Relaxed crystal structures

MgHgIn4Se8 (F-43m), relaxed in r2SCAN+rVV10:
{"group": "F-43m", "cell": {"a": 11.35}, "sites": [["Mg", "4a", 0, 0, 0], ["Hg", "4c", 0.25, 0.25, 0.25], ["In", "16e", 0.6259, 0.6259, 0.6259], ["Se", "16e", 0.3846, 0.3846, 0.3846], ["Se", "16e", 0.868, 0.868, 0.868]]}

HgZnIn4Se8 (F-43m), relaxed in r2SCAN+rVV10:
{"group": "F-43m", "cell": {"a": 11.269}, "sites": [["Zn", "4a", 0, 0, 0], ["Hg", "4c", 0.25, 0.25, 0.25], ["In", "16e", 0.6258, 0.6258, 0.6258], ["Se", "16e", 0.3844, 0.3844, 0.3844], ["Se", "16e", 0.8708, 0.8708, 0.8708]]}

MgHgIn4Se8 (P-4), relaxed in r2SCAN+rVV10:
{"group": "P-4", "cell": {"a": 5.86, "c": 11.562}, "sites": [["Hg", "1a", 0, 0, 0], ["Mg", "1d", 0.5, 0.5, 0.5], ["In", "1b", 0, 0, 0.5], ["In", "1c", 0.5, 0.5, 0], ["In", "2g", 0, 0.5, 0.2501], ["Se", "4h", 0.232, 0.27, 0.6337], ["Se", "4h", 0.7212, 0.7685, 0.1395]]}

MgHgIn4Se8 (R3m), relaxed in r2SCAN+rVV10:
{"group": "R3m", "cell": {"a": 8.038, "c": 19.518}, "sites": [["In", "3a", 0, 0, 0], ["Hg", "3a", 0, 0, 0.2338], ["Mg", "3a", 0, 0, 0.6219], ["In", "9b", 0.8276, 0.1724, 0.7889], ["Se", "3a", 0, 0, 0.376], ["Se", "9b", 0.5154, 0.4846, 0.8708], ["Se", "3a", 0, 0, 0.8643], ["Se", "9b", 0.1541, 0.8459, 0.708]]}

MgHgIn4Se8 (Pm), relaxed in r2SCAN+rVV10:
{"group": "Pm", "cell": {"a": 7.094, "b": 4.093, "c": 13.241, "beta": 89.74}, "sites": [["Mg", "1a", 0, 0, 0.5], ["In", "1b", 0.4974, 0.5, 0.4917], ["Hg", "1a", 0.32, 0, 0.1973], ["In", "1b", 0.8325, 0.5, 0.1994], ["In", "1a", 0.6604, 0, 0.7976], ["In", "1b", 0.1637, 0.5, 0.7973], ["Se", "1a", 0.326, 0, 0.3963], ["Se", "1b", 0.838, 0.5, 0.3956], ["Se", "1a", 0.6674, 0, 0.6058], ["Se", "1b", 0.1619, 0.5, 0.607], ["Se", "1a", 0.6666, 0, 0.1178], ["Se", "1b", 0.1552, 0.5, 0.1106], ["Se", "1a", 0.3286, 0, 0.8865], ["Se", "1b", 0.8277, 0.5, 0.8843]]}
